Relaxed structures: Pm-3m MgAg(110) on P4/mcc NbTe4(100)

6 cells of MgAg(110) on 2 of NbTe4(100), with [001] along [010]; the film is strained by −0.3% and −1.1% in the plane and +0.4% along its normal. The learned potential PET-MAD placed the film on the substrate, for up to three pairs of terminations. DFT then relaxed up to 6 Å on each side of the interface, with the rest of the substrate held and the rest of the film rigid, and the same atoms of each slab alone.

The interface (30 Ag, 30 Mg, 8 Nb and 32 Te atoms), relaxed in r2SCAN+rVV10:
100
Lattice="6.5496 0 0 0 13.789 0 0 0 35.84" pbc="T T F"
Te 0.634 3.455 6.705
Te 5.909 6.892 6.705
Te 0.634 10.349 6.705
Te 5.909 13.787 6.705
Te 2.062 -0.001 7.788
Te 4.484 3.453 7.787
Te 2.062 6.894 7.788
Te 4.484 10.348 7.787
Nb 6.549 1.731 8.915
Nb 6.548 5.178 8.918
Nb 6.549 8.625 8.915
Nb 6.548 12.073 8.918
Te 4.402 0.003 9.784
Te 2.148 3.452 9.78
Te 4.402 6.898 9.784
Te 2.148 10.346 9.78
Te 1.03 0.003 11.024
Te 5.516 3.447 11.024
Te 1.03 6.897 11.024
Te 5.516 10.341 11.024
Te 0.898 3.418 13.19
Te 5.659 6.892 13.204
Te 0.938 10.318 13.195
Te 5.652 13.739 13.207
Te 4.409 3.418 14.354
Te 2.152 6.872 14.38
Te 4.502 10.309 14.428
Te 2.133 13.752 14.394
Nb 6.523 1.688 15.342
Nb 6.543 5.15 15.339
Nb 0.067 8.59 15.357
Nb 0.05 12.026 15.36
Te 2.112 3.405 16.254
Te 4.439 6.911 16.291
Te 2.227 10.318 16.297
Te 4.411 13.708 16.309
Te 5.598 3.439 17.491
Te 0.847 0.027 17.577
Te 0.917 6.785 17.572
Te 5.96 10.278 17.695
Mg 3.132 3.246 19.278
Mg 3.058 12.479 19.375
Mg 3.054 7.776 19.472
Mg 6.258 7.892 19.82
Mg 6.297 12.425 19.794
Ag 1.51 10.152 19.94
Ag 4.626 0.936 20.042
Mg 6.465 3.189 20.025
Ag 4.655 5.518 20.038
Ag 4.441 10.136 20.039
Ag 1.629 0.991 20.119
Ag 1.558 5.467 20.08
Ag 1.455 7.826 22.038
Ag 1.48 12.419 22.017
Ag 4.667 12.393 22.039
Ag 1.574 3.225 22.149
Ag 4.65 3.227 22.097
Ag 4.675 7.845 22.078
Mg 6.346 10.13 22.219
Mg 3.116 0.895 22.322
Mg 6.365 0.918 22.254
Mg 6.362 5.522 22.254
Mg 3.1 5.558 22.284
Mg 3.02 10.114 22.284
Ag 1.446 0.925 24.54
Ag 4.721 0.925 24.54
Mg 3.084 3.223 24.54
Mg 6.359 3.223 24.54
Ag 1.446 5.521 24.54
Ag 4.721 5.521 24.54
Mg 3.084 7.819 24.54
Mg 6.359 7.819 24.54
Ag 1.446 10.117 24.54
Ag 4.721 10.117 24.54
Mg 3.084 12.415 24.54
Mg 6.359 12.415 24.54
Mg 3.085 0.924 26.805
Mg 6.36 0.924 26.805
Mg 3.085 5.52 26.805
Mg 6.36 5.52 26.805
Mg 3.085 10.117 26.805
Mg 6.36 10.117 26.805
Ag 1.446 3.222 26.903
Ag 4.721 3.222 26.903
Ag 1.446 7.818 26.903
Ag 4.721 7.818 26.903
Ag 1.446 12.415 26.903
Ag 4.721 12.415 26.903
Ag 1.448 0.928 29.026
Ag 4.723 0.928 29.026
Ag 1.448 5.524 29.026
Ag 4.723 5.524 29.026
Ag 1.448 10.12 29.026
Ag 4.723 10.12 29.026
Mg 3.085 3.226 29.279
Mg 6.359 3.226 29.279
Mg 3.085 7.822 29.279
Mg 6.359 7.822 29.279
Mg 3.085 12.418 29.279
Mg 6.359 12.418 29.279

The strained slab of Pm-3m MgAg(110) alone (30 Ag and 30 Mg atoms), relaxed in r2SCAN+rVV10:
60
Lattice="6.5496 0 0 0 13.789 0 0 0 23.04" pbc="T T F"
Mg 3.116 3.204 6.751
Mg 6.391 3.204 6.751
Mg 3.116 7.8 6.751
Mg 6.391 7.8 6.751
Mg 3.116 12.396 6.751
Mg 6.391 12.396 6.751
Ag 1.479 0.905 6.983
Ag 4.753 0.905 6.983
Ag 1.479 5.502 6.983
Ag 4.753 5.502 6.983
Ag 1.479 10.098 6.983
Ag 4.753 10.098 6.983
Ag 1.478 3.202 9.143
Ag 4.753 3.202 9.143
Ag 1.478 7.798 9.143
Ag 4.753 7.798 9.143
Ag 1.478 12.394 9.143
Ag 4.753 12.394 9.143
Mg 3.116 0.903 9.219
Mg 6.391 0.903 9.219
Mg 3.116 5.5 9.219
Mg 6.391 5.5 9.219
Mg 3.116 10.096 9.219
Mg 6.391 10.096 9.219
Ag 1.478 0.903 11.522
Ag 4.753 0.903 11.522
Mg 3.115 3.202 11.522
Mg 6.39 3.202 11.522
Ag 1.478 5.5 11.522
Ag 4.753 5.5 11.522
Mg 3.115 7.798 11.522
Mg 6.39 7.798 11.522
Ag 1.478 10.096 11.522
Ag 4.753 10.096 11.522
Mg 3.115 12.394 11.522
Mg 6.39 12.394 11.522
Mg 3.117 0.903 13.787
Mg 6.391 0.903 13.787
Mg 3.117 5.499 13.787
Mg 6.391 5.499 13.787
Mg 3.117 10.095 13.787
Mg 6.391 10.095 13.787
Ag 1.477 3.201 13.884
Ag 4.752 3.201 13.884
Ag 1.477 7.797 13.884
Ag 4.752 7.797 13.884
Ag 1.477 12.393 13.884
Ag 4.752 12.393 13.884
Ag 1.48 0.907 16.007
Ag 4.754 0.907 16.007
Ag 1.48 5.503 16.007
Ag 4.754 5.503 16.007
Ag 1.48 10.099 16.007
Ag 4.754 10.099 16.007
Mg 3.116 3.205 16.261
Mg 6.391 3.205 16.261
Mg 3.116 7.801 16.261
Mg 6.391 7.801 16.261
Mg 3.116 12.397 16.261
Mg 6.391 12.397 16.261
